Relaxed point defects in Ag2CdSiTe3Se (Cm)

Each is one defect in a periodic cell, named by the atoms that it adds and removes. Nearby atoms may have rearranged, and its site needn't be the most stable one. Unless it was free, the lattice is the bulk crystal's, which may come from another functional.

One Cd vacancy (Ag16Cd7Se8Si8Te24), relaxed in r2SCAN+rVV10:
63
Lattice="-8.6488 -8.7677 -0.0243 -8.6488 8.7677 -0.0243 25.784 0 -12.3427" pbc="T T T"
Ag 17.07 -6.792 -12.253
Ag 12.785 -2.202 -12.258
Ag 12.785 2.202 -12.258
Ag 17.07 6.792 -12.253
Te 17.444 -4.363 -10.925
Te 21.727 0 -10.877
Te 17.444 4.363 -10.925
Se 12.678 -4.403 -10.77
Se 12.678 4.403 -10.77
Te 12.988 0 -10.667
Se 17.024 0 -10.723
Se 8.423 0 -10.605
Cd 15.028 -4.377 -9.372
Si 10.822 -4.346 -9.387
Si 6.508 0 -9.447
Si 15.123 0 -9.412
Si 10.822 4.346 -9.387
Cd 15.028 4.377 -9.372
Cd 19.342 0 -9.323
Te 10.719 -2.163 -8.193
Te 10.719 2.163 -8.193
Te 2.075 -2.405 -7.857
Te 2.075 2.405 -7.857
Te 6.371 -6.775 -7.834
Te 6.431 -1.994 -7.848
Te 6.431 1.994 -7.848
Te 6.371 6.775 -7.834
Ag 4.005 -6.681 -6.317
Ag 8.757 -2.329 -6.315
Ag 8.757 2.329 -6.315
Ag 4.005 6.681 -6.317
Ag -0.126 -2.353 -6.192
Ag 4.238 -2.067 -6.185
Ag 4.238 2.067 -6.185
Ag -0.126 2.353 -6.192
Te 4.541 -4.423 -4.759
Te 0.243 0 -4.758
Te 8.861 0 -4.758
Te 4.541 4.423 -4.759
Se -4.568 0 -4.665
Se -0.206 -4.439 -4.599
Se 4.096 0 -4.557
Se -0.206 4.439 -4.599
Si -6.405 0 -3.28
Cd -2.217 0 -3.272
Si -2.073 -4.387 -3.243
Cd 2.14 -4.36 -3.188
Si 2.244 0 -3.18
Cd 6.469 0 -3.192
Si -2.073 4.387 -3.243
Cd 2.14 4.36 -3.188
Te -10.878 -2.388 -1.7
Te -2.13 -2.375 -1.699
Te -6.502 -1.988 -1.708
Te -6.502 1.988 -1.708
Te -10.878 2.388 -1.7
Te -2.13 2.375 -1.699
Te -6.509 -6.775 -1.644
Te -6.509 6.775 -1.644
Ag -4.335 -2.307 -0.033
Ag -8.71 -2.038 -0.039
Ag -8.71 2.038 -0.039
Ag -4.335 2.307 -0.033

One Te vacancy (Ag12Cd6Se6Si6Te17, charge +2), relaxed in r2SCAN+rVV10:
47
Lattice="-4.2432 -8.7676 6.1957 4.2432 -8.7676 -6.1957 8.7299 -4.3838 6.2321" pbc="T T T"
Se 4.234 -8.705 -4.463
Te 6.376 -11.199 -1.558
Te 1.928 -10.717 -1.644
Ag 4.082 -11.153 -0.059
Ag 8.587 -10.761 -0.068
Ag 4.219 -15.171 0.079
Ag 4.812 -6.375 0.664
Te 0.4 -13.194 1.325
Te 8.974 -13.154 1.328
Te 4.698 -17.518 1.433
Te 4.696 -8.907 1.497
Te 0.371 -4.208 1.462
Se 8.552 -8.75 1.569
Se 4.204 -13.122 1.665
Se -0.078 -8.809 1.653
Se 4.221 -4.162 1.704
Si 11.002 -13.749 2.562
Si 6.719 -17.574 2.967
Cd 6.585 -13.258 2.996
Si 2.336 -13.119 3.001
Si 6.749 -8.811 3.018
Si -1.969 -8.735 2.981
Cd -2.041 -4.404 3.006
Si 2.363 -4.373 3.037
Cd 2.297 -8.803 3.054
Cd 2.497 -17.612 3.169
Te 1.849 -15.163 4.435
Te 6.537 -19.564 4.502
Te 6.348 -15.599 4.525
Te 6.831 -10.853 4.494
Te -2.11 -6.761 4.533
Te 6.496 -6.821 4.543
Te 2.126 -6.392 4.509
Te 2.34 -11.177 4.595
Te -2.145 -10.688 4.579
Ag 3.986 -15.478 6.101
Ag 0.075 -11.003 6.096
Ag 8.617 -19.954 6.173
Ag 4.617 -10.869 6.167
Ag 4.225 -6.798 6.18
Ag 8.566 -6.271 6.219
Ag 8.348 -15.243 6.301
Ag 8.414 -10.951 6.676
Te 4.778 -13.214 7.616
Se 4.349 -8.802 7.825
Cd 6.702 -16.901 8.743
Cd 2.4 -13.198 9.184

One Te vacancy (Ag12Cd6Se6Si6Te17), loosely relaxed in r2SCAN+rVV10:
47
Lattice="-4.2432 -8.7676 6.1957 4.2432 -8.7676 -6.1957 8.7299 -4.3838 6.2321" pbc="T T T"
Se 4.007 -8.791 -4.547
Te 6.336 -11.16 -1.659
Te 1.998 -10.663 -1.712
Ag 4.086 -11.165 -0.05
Ag 4.188 -15.186 0.027
Ag 8.468 -10.944 0.065
Ag 4.706 -6.421 0.62
Te 8.915 -13.288 1.419
Te 0.383 -4.692 1.354
Te 4.624 -17.492 1.5
Te 0.278 -13.112 1.488
Te 4.603 -8.925 1.572
Se 8.497 -8.789 1.602
Se -0.188 -8.624 1.602
Se 4.154 -13.142 1.695
Se 4.202 -4.198 1.716
Cd 2.157 -17.57 2.96
Si 6.657 -17.525 3.036
Cd 6.566 -13.119 3.032
Si -1.955 -8.781 3.021
Si 6.686 -8.794 3.046
Si 2.281 -4.385 2.999
Cd -1.974 -4.335 2.978
Si 2.297 -13.121 3.054
Si 10.877 -12.925 3.072
Cd 2.082 -8.756 3.056
Ag 9.708 -11.114 4.211
Te 1.945 -15.174 4.511
Te -2.184 -6.761 4.539
Te 6.474 -19.472 4.641
Te 6.45 -15.518 4.579
Te 2.38 -11.142 4.628
Te 6.565 -6.781 4.557
Te 2.188 -6.363 4.582
Te -2.197 -10.734 4.668
Te 6.967 -10.738 4.676
Ag 4.135 -15.469 6.146
Ag 0.091 -10.98 6.126
Ag 4.342 -6.879 6.189
Ag 8.621 -19.865 6.317
Ag 8.577 -15.127 6.299
Ag 4.632 -10.923 6.252
Ag 8.546 -6.642 6.493
Te 4.719 -13.235 7.734
Se 4.3 -8.844 7.898
Cd 6.595 -17.343 9.175
Cd 2.326 -13.08 9.295

One Te vacancy (Ag12Cd6Se6Si6Te17, charge -2), relaxed in r2SCAN+rVV10:
47
Lattice="-4.2432 -8.7676 6.1957 4.2432 -8.7676 -6.1957 8.7299 -4.3838 6.2321" pbc="T T T"
Se 3.991 -8.859 -4.633
Te 6.424 -11.044 -1.687
Te 2.141 -10.78 -1.685
Te 2.169 -6.787 -1.69
Ag 8.672 -10.887 -0.105
Ag 0.29 -15.547 0.002
Ag 4.277 -11.158 0.101
Ag 4.269 -6.154 0.198
Ag 3.514 -15.964 0.778
Te 0.301 -13.179 1.441
Te 8.87 -13.2 1.435
Te 4.585 -8.702 1.418
Te 0.454 -4.373 1.379
Se -0.129 -8.83 1.51
Se 4.1 -13.367 1.553
Se 8.526 -8.801 1.587
Se 4.244 -3.918 1.595
Si 6.652 -17.797 2.706
Cd 2.266 -17.493 2.658
Si -1.972 -8.837 2.913
Si 6.652 -8.802 2.927
Cd -1.953 -4.37 2.903
Cd 6.471 -13.312 2.969
Si 10.907 -13.175 2.97
Si 2.311 -13.126 3.016
Si 2.437 -4.291 2.997
Cd 2.186 -8.727 3.052
Te 6.477 -15.762 4.363
Te 6.493 -10.83 4.443
Te -1.838 -6.804 4.411
Te 2.069 -15.15 4.515
Te 6.536 -6.806 4.48
Te 6.786 -19.575 4.621
Te 2.04 -11.148 4.57
Te -1.844 -10.716 4.582
Te 2.071 -6.28 4.552
Ag 8.781 -6.474 6.045
Ag 4.292 -15.529 6.073
Ag 8.566 -15.306 6.093
Ag 4.273 -10.857 6.124
Ag 4.265 -6.781 6.122
Ag 8.643 -11.102 6.17
Te 4.734 -13.213 7.593
Ag 0.326 -9.642 7.73
Se 4.469 -8.829 7.779
Cd 2.341 -13.114 9.206
Cd 6.619 -17.471 9.256

One Te vacancy (Ag12Cd6Se6Si6Te17, charge -4), loosely relaxed in r2SCAN+rVV10:
47
Lattice="-4.2432 -8.7676 6.1957 4.2432 -8.7676 -6.1957 8.7299 -4.3838 6.2321" pbc="T T T"
Se 4.084 -8.719 -4.598
Te 6.428 -11.083 -1.791
Te 2.244 -10.733 -1.691
Te 2.132 -6.752 -1.691
Ag 8.554 -10.822 -0.109
Ag 4.419 -6.286 -0.058
Ag 0.068 -10.789 0.022
Ag 4.406 -11.061 0.139
Ag 4.901 -16.968 1.071
Te 0.336 -13.163 1.433
Te 8.887 -13.116 1.444
Se 4.286 -4.11 1.396
Te 4.458 -8.631 1.532
Te 0.444 -4.333 1.458
Se 4.14 -13.263 1.588
Se -0.115 -8.693 1.608
Se 8.422 -8.715 1.582
Cd 2.653 -17.78 2.372
Si 6.635 -17.377 2.779
Si 2.359 -13.195 3.037
Cd 6.469 -13.123 3.003
Si 10.963 -13.135 2.953
Si 6.572 -8.643 2.966
Cd -1.896 -4.466 3.013
Si 2.556 -4.6 3.121
Cd 2.146 -8.73 3.309
Te 2.222 -15.389 4.289
Te -2.24 -10.751 4.371
Te 6.44 -6.594 4.446
Te 6.589 -19.366 4.501
Te 6.429 -10.656 4.508
Te 6.647 -15.462 4.581
Te 1.941 -11.239 4.647
Te -1.904 -6.845 4.574
Te 1.753 -6.785 5.215
Ag 8.755 -19.857 6.101
Ag 4.295 -15.409 6.085
Ag 8.61 -10.968 6.204
Ag 4.15 -10.644 6.168
Ag 4.272 -6.732 6.192
Ag 8.556 -6.432 6.225
Ag -0.488 -10.547 6.514
Te 4.71 -13.063 7.545
Se 4.519 -8.73 7.932
Cd 6.607 -17.549 9.125
Si 6.7 -13.078 9.138
Cd 2.268 -12.906 9.063

One Te vacancy (Ag12Cd6Se6Si6Te17, charge -3, atomic moments summing to 0.6 μB), relaxed in r2SCAN+rVV10:
47
Lattice="-4.2432 -8.7676 6.1957 4.2432 -8.7676 -6.1957 8.7299 -4.3838 6.2321" pbc="T T T"
Se 4.069 -8.684 -4.621
Te 6.402 -11.017 -1.76
Te 2.217 -10.731 -1.675
Te 2.123 -6.766 -1.69
Ag 8.593 -10.81 -0.126
Ag 0.007 -10.801 0.012
Ag 4.363 -6.379 -0.021
Ag 4.358 -11.116 0.157
Ag 4.914 -16.885 0.918
Te 0.311 -13.168 1.43
Te 8.896 -13.087 1.443
Te 0.379 -4.366 1.49
Se 4.116 -13.312 1.601
Se -0.115 -8.733 1.644
Te 4.478 -8.701 1.561
Se 8.443 -8.715 1.563
Se 4.185 -4.252 1.556
Cd 2.659 -17.687 2.312
Si 6.675 -17.304 2.642
Si 2.324 -13.202 3.049
Cd 6.463 -13.104 2.991
Si 10.964 -13.141 2.952
Si -2.02 -8.73 2.96
Si 6.609 -8.681 2.967
Cd -1.947 -4.486 3.106
Si 2.386 -4.441 3.142
Cd 2.136 -8.763 3.309
Te 2.189 -15.38 4.326
Te 6.542 -19.308 4.366
Te -2.167 -10.788 4.432
Te 6.626 -15.466 4.516
Te 6.47 -10.679 4.525
Te 6.512 -6.646 4.468
Te -1.89 -6.88 4.648
Te 1.942 -11.231 4.714
Te 1.901 -6.497 4.933
Ag 8.674 -19.826 6.026
Ag 4.305 -15.399 6.07
Ag 8.632 -11.036 6.227
Ag 4.196 -10.685 6.168
Ag 4.316 -6.687 6.174
Ag 8.631 -6.414 6.248
Ag -0.404 -10.611 6.633
Te 4.731 -13.082 7.583
Se 4.566 -8.705 7.859
Cd 6.594 -17.561 9.129
Cd 2.295 -12.963 9.119

One Te vacancy (Ag12Cd6Se6Si6Te17, charge -1, atomic moments summing to 0.6 μB), loosely relaxed in r2SCAN+rVV10:
47
Lattice="-4.2432 -8.7676 6.1957 4.2432 -8.7676 -6.1957 8.7299 -4.3838 6.2321" pbc="T T T"
Se 4.021 -8.868 -4.661
Te 6.464 -11.023 -1.732
Te 2.147 -10.788 -1.702
Te 2.168 -6.789 -1.685
Ag 8.68 -10.879 -0.093
Ag 0.264 -15.536 0.006
Ag 4.309 -11.145 0.069
Ag 4.28 -6.209 0.155
Ag 3.702 -16.011 0.735
Te 8.91 -13.207 1.432
Te 4.574 -8.711 1.435
Te 0.372 -4.382 1.386
Se 4.106 -13.362 1.526
Te 0.269 -13.168 1.451
Se -0.125 -8.818 1.541
Se 4.199 -3.962 1.547
Se 8.536 -8.797 1.611
Cd 2.267 -17.47 2.69
Si 6.602 -17.722 2.785
Cd 6.474 -13.257 2.934
Si 6.649 -8.799 2.935
Si 10.939 -13.166 2.972
Si 2.305 -13.124 2.99
Si -1.961 -8.836 2.956
Si 2.383 -4.297 2.966
Cd 2.183 -8.73 3.085
Te 6.499 -15.699 4.373
Te 2.137 -15.162 4.485
Te 6.486 -10.822 4.457
Te -1.865 -6.797 4.463
Te 6.522 -6.799 4.482
Te 6.744 -19.576 4.567
Te 2.045 -11.173 4.586
Te -1.798 -10.697 4.648
Te 2.049 -6.264 4.559
Ag 8.788 -6.497 6.012
Ag 4.335 -15.526 6.105
Ag 8.607 -15.273 6.124
Ag 4.265 -10.886 6.135
Ag 4.244 -6.779 6.106
Ag 8.636 -11.109 6.167
Te 4.75 -13.218 7.634
Ag 0.388 -9.729 7.672
Se 4.344 -8.828 7.759
Cd 6.681 -8.766 9.137
Cd 2.297 -13.145 9.158
Cd 6.613 -17.451 9.309

One Te vacancy (Ag12Cd6Se6Si6Te17, charge +1, atomic moments summing to 0.6 μB), relaxed in r2SCAN+rVV10:
47
Lattice="-4.2432 -8.7676 6.1957 4.2432 -8.7676 -6.1957 8.7299 -4.3838 6.2321" pbc="T T T"
Se 4.224 -8.504 -4.392
Cd 2.176 -13.102 -3.109
Te 6.405 -11.216 -1.584
Te 1.964 -10.669 -1.647
Ag 4.095 -11.224 -0.096
Ag 8.592 -10.753 -0.06
Ag 4.257 -15.16 0.076
Ag 4.876 -6.396 0.654
Te 4.697 -17.525 1.419
Te 0.392 -13.154 1.357
Te 9.007 -13.057 1.43
Te 4.731 -8.94 1.474
Te 0.373 -4.245 1.47
Se 8.563 -8.746 1.601
Se 4.222 -13.127 1.695
Se -0.097 -8.844 1.677
Se 4.229 -4.185 1.681
Si 11.122 -14.242 2.194
Cd 2.391 -17.668 3.034
Si 6.717 -17.566 2.955
Cd 6.647 -13.283 2.99
Si 2.343 -13.131 3.014
Cd 2.319 -8.827 3.014
Si 6.749 -8.805 3.039
Si -1.986 -8.74 3.011
Si 2.374 -4.398 3.025
Te 1.905 -15.191 4.428
Te 6.53 -19.557 4.49
Te 6.332 -15.611 4.531
Te 6.779 -10.851 4.515
Te -2.083 -6.749 4.53
Te 2.148 -6.429 4.481
Te 2.302 -11.178 4.601
Te -2.261 -10.679 4.626
Te 6.454 -6.813 4.562
Ag 8.63 -19.878 6.135
Ag 0.006 -11.004 6.071
Ag 3.991 -15.458 6.159
Ag 8.392 -15.224 6.231
Ag 4.562 -10.828 6.186
Ag 4.185 -6.616 6.274
Ag 8.445 -6.212 6.388
Ag 8.37 -10.988 6.69
Te 4.771 -13.183 7.629
Se 4.342 -8.747 7.811
Cd 6.71 -16.921 8.819
Cd 2.39 -13.202 9.196

Pd in place of one Ag atom (Ag23Cd12PdSe12Si12Te36, charge +1, atomic moments summing to 1.5 μB), relaxed in r2SCAN+rVV10:
96
Lattice="-13.0543 0 -6.2443 0.1623 -8.7676 12.4157 0.1623 8.7676 12.4157" pbc="T T T"
Cd -10.749 -0.031 -3.191
Te -10.852 -2.413 -1.691
Te -10.801 2.37 -1.679
Ag -8.718 -2.037 -0.007
Ag -8.627 2.063 -0.024
Te -12.628 0.013 1.408
Te -3.983 -0.009 1.435
Se -8.745 0.014 1.616
Se -0.093 0.101 1.681
Cd -10.705 -4.303 2.94
Si -10.612 0.02 2.959
Cd -6.382 0.003 3.002
Si -1.983 0.029 3.002
Cd -10.713 4.385 2.992
Te -10.846 -6.71 4.488
Te -6.434 -2.4 4.518
Te -10.77 -1.966 4.52
Te -2.129 -1.98 4.523
Te -10.783 2.004 4.515
Te -6.44 2.405 4.509
Te -10.774 6.8 4.506
Te -2.125 2.009 4.563
Ag -8.698 -6.459 6.157
Ag -8.636 -2.343 6.201
Ag -0.009 -2.303 6.218
Ag -4.313 -2.076 6.231
Ag -4.336 2.054 6.24
Ag -8.642 2.338 6.189
Ag 0.032 2.341 6.226
Ag -8.636 6.446 6.193
Te -12.576 -4.535 7.535
Te -3.902 -4.42 7.639
Te -8.226 0.001 7.595
Te -12.564 4.449 7.583
Te -3.901 4.402 7.635
Se -8.668 -4.418 7.796
Se -0.02 -4.38 7.809
Se -4.345 -0.014 7.841
Se -8.677 4.393 7.809
Se -0.021 4.405 7.843
Si -10.533 -4.46 9.126
Cd -10.623 -0.004 9.147
Si -10.548 4.39 9.139
Cd -6.307 -4.357 9.205
Si -1.866 -4.37 9.165
Si -6.223 0.007 9.161
Cd -1.966 0.028 9.222
Cd -6.299 4.39 9.196
Si -1.884 4.404 9.189
Te -10.727 -2.434 10.63
Te -6.275 -6.763 10.72
Te -2.035 -2.392 10.728
Te -6.412 -1.975 10.727
Te -6.384 1.996 10.715
Te -10.721 2.384 10.67
Te -2.035 2.416 10.737
Te -6.36 6.789 10.716
Te -1.886 -6.367 10.779
Te -2.035 6.373 10.777
Pd 0.16 -6.799 12.374
Ag -4.12 -6.461 12.381
Ag -4.257 -2.341 12.376
Ag -8.63 -2.039 12.39
Ag -8.601 2.05 12.376
Ag -4.247 2.333 12.394
Ag -4.258 6.415 12.436
Ag 0.079 -2.129 12.457
Ag 0.078 2.08 12.46
Ag 0.109 6.845 12.453
Te -8.166 -4.362 13.828
Te -12.519 0.002 13.797
Te -3.843 -0.009 13.807
Te -8.152 4.384 13.804
Se -4.282 -4.392 14.002
Se -8.64 0.019 14.028
Se 0.044 -0.029 14.016
Se -4.279 4.36 14.046
Si -6.135 -4.383 15.364
Cd -1.923 -4.418 15.392
Si -10.514 0.001 15.352
Cd -6.226 -0.021 15.382
Si -1.824 -0.012 15.356
Si -6.148 4.385 15.373
Cd -1.897 4.394 15.415
Te -6.278 -2.391 16.921
Te -1.956 -2.012 16.896
Te -1.985 1.981 16.911
Te -6.337 2.374 16.912
Ag 0.164 -2.334 18.612
Ag -4.137 -2.044 18.606
Ag -4.196 2.037 18.578
Ag 0.144 2.333 18.604
Te -8.05 0.006 20.037
Se -4.157 0.009 20.236
Si -6.023 0.002 21.578
Cd -1.82 -0.032 21.654

Pd in place of one Ag atom (Ag23Cd12PdSe12Si12Te36, charge -1), relaxed in r2SCAN+rVV10:
96
Lattice="-13.0543 0 -6.2443 0.1623 -8.7676 12.4157 0.1623 8.7676 12.4157" pbc="T T T"
Cd -10.855 0.015 -3.291
Te -10.866 -2.377 -1.729
Te -10.863 2.399 -1.747
Ag -8.748 -2.064 -0.02
Ag -8.767 2.043 -0.026
Te -12.633 -0.011 1.387
Te -3.988 0.01 1.4
Se -0.124 0.055 1.548
Se -8.752 -0.007 1.604
Si -10.62 -0.015 2.947
Si -1.946 -0.021 2.937
Cd -10.704 -4.458 3.042
Cd -6.362 -0.009 2.966
Cd -10.698 4.391 2.973
Te -6.456 -2.393 4.503
Te -10.796 -2 4.494
Te -2.13 -1.999 4.522
Te -10.776 1.99 4.488
Te -2.117 1.973 4.495
Te -6.449 2.389 4.494
Te -10.776 6.778 4.485
Te -10.919 -6.807 4.581
Ag -8.721 -6.435 6.14
Ag -0.005 -2.361 6.227
Ag -8.667 -2.338 6.183
Ag -4.334 -2.07 6.207
Ag -4.312 2.036 6.18
Ag -8.651 2.328 6.184
Ag 0.001 2.315 6.203
Ag -8.658 6.442 6.192
Te -12.542 -4.505 7.509
Te -3.912 -4.395 7.632
Te -8.233 -0.004 7.607
Te -12.555 4.379 7.602
Te -3.905 4.373 7.609
Se -8.67 -4.394 7.803
Se -4.344 -0.006 7.823
Se -8.674 4.38 7.812
Se -0.023 4.372 7.828
Se -0.021 -4.392 7.867
Si -10.569 -4.369 9.116
Cd -6.309 -4.388 9.174
Si -1.896 -4.421 9.208
Cd -10.621 -0.002 9.196
Si -6.214 -0.001 9.159
Cd -1.968 -0.02 9.216
Si -10.541 4.386 9.158
Cd -6.293 4.388 9.188
Si -1.89 4.39 9.169
Te -6.39 -6.779 10.707
Te -10.692 -2.389 10.708
Te -2.032 -2.399 10.74
Te -6.366 -1.991 10.706
Te -6.37 1.993 10.71
Te -10.7 2.397 10.71
Te -2.041 2.395 10.717
Te -2.049 6.382 10.715
Te -6.38 6.78 10.705
Te -1.972 -6.367 10.812
Pd 0.034 -6.721 12.441
Ag -4.248 -6.425 12.366
Ag -4.246 -2.339 12.41
Ag -8.567 -2.059 12.401
Ag 0.077 2.045 12.429
Ag -8.572 2.057 12.405
Ag -4.244 2.327 12.411
Ag -4.252 6.445 12.408
Ag 0.07 6.712 12.421
Ag 0.081 -2.118 12.484
Te -8.143 -4.395 13.81
Te -12.465 -0.006 13.828
Te -3.822 -0.003 13.837
Te -8.167 4.385 13.835
Se -4.257 -4.397 14.031
Se -8.566 -0.005 14.015
Se 0.061 -0.013 14.045
Se -4.265 4.384 14.031
Si -6.123 -4.384 15.364
Cd -1.828 -4.42 15.357
Si -10.434 0.036 15.379
Cd -6.213 0.002 15.404
Si -1.803 -0.009 15.392
Si -6.137 4.382 15.366
Cd -1.891 4.377 15.426
Te -6.281 -2.397 16.926
Te -1.954 -2.019 16.909
Te -1.963 1.982 16.947
Te -6.308 2.399 16.92
Ag 0.158 -2.319 18.64
Ag -4.147 -2.045 18.617
Ag -4.184 2.05 18.618
Ag 0.156 2.324 18.661
Te -8.088 0.014 20.011
Se -4.187 -0.001 20.25
Si -6.072 0.003 21.563
Cd -1.798 0.064 21.657

Pd in place of one Ag atom (Ag23Cd12PdSe12Si12Te36, atomic moments summing to 0.7 μB), relaxed in r2SCAN+rVV10:
96
Lattice="-13.0543 0 -6.2443 0.1623 -8.7676 12.4157 0.1623 8.7676 12.4157" pbc="T T T"
Cd -10.852 0.02 -3.261
Te -10.862 -2.37 -1.725
Te -10.824 2.397 -1.706
Ag -8.747 -2.048 -0.021
Ag -8.682 2.055 -0.036
Te -12.631 0.002 1.406
Te -3.994 -0.015 1.423
Se -8.744 0.005 1.605
Se -0.133 0.084 1.571
Cd -10.704 -4.344 2.975
Si -10.609 0.015 2.95
Cd -6.38 -0.005 2.994
Si -1.959 0.008 2.962
Cd -10.696 4.404 2.98
Te -10.877 -6.724 4.528
Te -6.443 -2.397 4.527
Te -10.774 -1.966 4.509
Te -2.119 -1.985 4.519
Te -10.773 2.009 4.501
Te -2.114 1.996 4.522
Te -6.442 2.395 4.507
Te -10.787 6.802 4.499
Ag -8.713 -6.443 6.191
Ag -8.651 -2.335 6.206
Ag 0 -2.32 6.22
Ag -4.316 -2.076 6.226
Ag -4.32 2.029 6.208
Ag -8.645 2.328 6.193
Ag 0.015 2.325 6.215
Ag -8.653 6.44 6.183
Te -12.515 -4.439 7.555
Te -8.224 0.001 7.616
Te -12.559 4.403 7.595
Te -3.91 4.369 7.622
Te -3.897 -4.41 7.653
Se -8.66 -4.39 7.828
Se -0.005 -4.381 7.828
Se -4.335 -0.016 7.844
Se -8.675 4.388 7.81
Se -0.021 4.378 7.844
Si -10.544 4.402 9.148
Si -10.539 -4.372 9.162
Cd -6.297 -4.374 9.216
Si -1.857 -4.402 9.184
Cd -10.616 0.01 9.192
Si -6.21 0.002 9.172
Cd -1.96 -0.027 9.231
Cd -6.3 4.382 9.191
Si -1.893 4.373 9.179
Te -6.284 -6.778 10.728
Te -1.885 -6.433 10.729
Te -10.679 -2.375 10.718
Te -2.006 -2.422 10.749
Te -6.363 -1.979 10.732
Te -6.376 1.996 10.72
Te -10.7 2.412 10.695
Te -2.046 2.383 10.729
Te -2.047 6.357 10.74
Te -6.374 6.78 10.71
Pd 0.117 -6.664 12.352
Ag -4.106 -6.454 12.374
Ag -4.224 -2.348 12.402
Ag -8.563 -2.023 12.43
Ag -8.583 2.06 12.398
Ag 0.076 2.069 12.433
Ag -4.25 2.318 12.414
Ag -4.259 6.414 12.419
Ag 0.071 6.753 12.444
Ag 0.1 -2.066 12.485
Te -8.144 -4.378 13.816
Te -12.493 -0.002 13.786
Te -3.829 -0.013 13.829
Te -8.159 4.392 13.817
Se -4.246 -4.403 14.021
Se -4.277 4.362 14.049
Se -8.611 0.036 14.054
Se 0.056 0.017 14.055
Si -6.117 -4.395 15.359
Cd -1.84 -4.401 15.379
Si -10.503 0.024 15.367
Cd -6.217 -0.006 15.403
Si -1.815 0.004 15.388
Si -6.15 4.391 15.378
Cd -1.889 4.388 15.42
Te -6.284 -2.402 16.914
Te -1.958 -2.004 16.911
Te -1.988 1.995 16.945
Te -6.347 2.391 16.924
Ag 0.154 -2.345 18.624
Ag -4.159 -2.071 18.607
Ag -4.207 2.058 18.606
Ag 0.154 2.334 18.621
Te -8.087 0.005 20.036
Se -4.197 -0.007 20.221
Cd -1.833 -0.051 21.593
Si -6.055 -0.002 21.574

One Si vacancy (Ag16Cd8Se8Si7Te24, net moment 0.9 μB), relaxed in r2SCAN+rVV10:
63
Lattice="-8.6488 -8.7677 -0.0243 -8.6488 8.7677 -0.0243 25.784 0 -12.3427" pbc="T T T"
Ag 12.764 2.422 -12.369
Ag 12.823 -2.231 -12.337
Ag 17.079 2.057 -12.334
Ag 21.301 2.182 -12.276
Ag 17.157 -6.96 -12.201
Ag 21.485 -2.272 -12.156
Te 17.419 -4.412 -10.989
Te 13.118 0.075 -10.875
Se 12.606 -4.36 -10.806
Se 8.339 -0.255 -10.754
Te 17.403 4.349 -10.813
Se 17.021 -0.007 -10.691
Te 21.856 0.11 -10.63
Se 12.652 4.374 -10.617
Cd 10.586 -0.008 -9.519
Cd 14.962 -4.519 -9.421
Si 10.821 -4.351 -9.353
Si 15.143 -0.041 -9.354
Si 10.708 4.393 -9.374
Cd 19.38 0.094 -9.328
Cd 6.398 -4.406 -9.163
Te 6.421 1.508 -8.675
Te 6.302 -1.988 -7.854
Te 6.383 6.662 -7.898
Te 6.35 -6.868 -7.75
Te 2.083 -2.362 -7.846
Te 10.699 -2.344 -7.814
Te 10.334 2.381 -7.826
Te 2.266 2.458 -7.747
Ag 4.913 2.502 -6.692
Ag 7.801 2.432 -6.379
Ag 3.933 -6.78 -6.333
Ag 8.395 -2.387 -6.226
Ag -0.127 -2.305 -6.186
Ag -0.042 2.334 -6.22
Ag 4.219 6.718 -6.151
Ag 4.226 -2.052 -6.059
Te 4.639 -4.469 -4.814
Te 8.879 0.041 -4.847
Te 0.179 0.013 -4.713
Se 4.067 0.202 -4.733
Te 4.55 4.363 -4.715
Se -0.261 -4.435 -4.621
Se -4.529 0.038 -4.572
Se -0.168 4.384 -4.533
Cd 6.414 0.028 -3.359
Cd 2.177 -4.418 -3.341
Si -6.434 0.021 -3.275
Si 2.291 0.019 -3.283
Si -2.068 -4.368 -3.193
Si -2.044 4.377 -3.193
Cd -2.196 0.062 -3.085
Cd 2.138 4.377 -3.106
Te -10.819 -2.313 -1.769
Te -6.37 6.729 -1.83
Te -6.524 -6.813 -1.668
Te -6.536 2.029 -1.733
Te -10.834 2.364 -1.719
Te -2.129 -2.389 -1.607
Te -6.41 -1.94 -1.642
Te -2.169 2.45 -1.543
Ag -8.47 6.627 -0.081
Ag -8.677 -2.04 -0.048
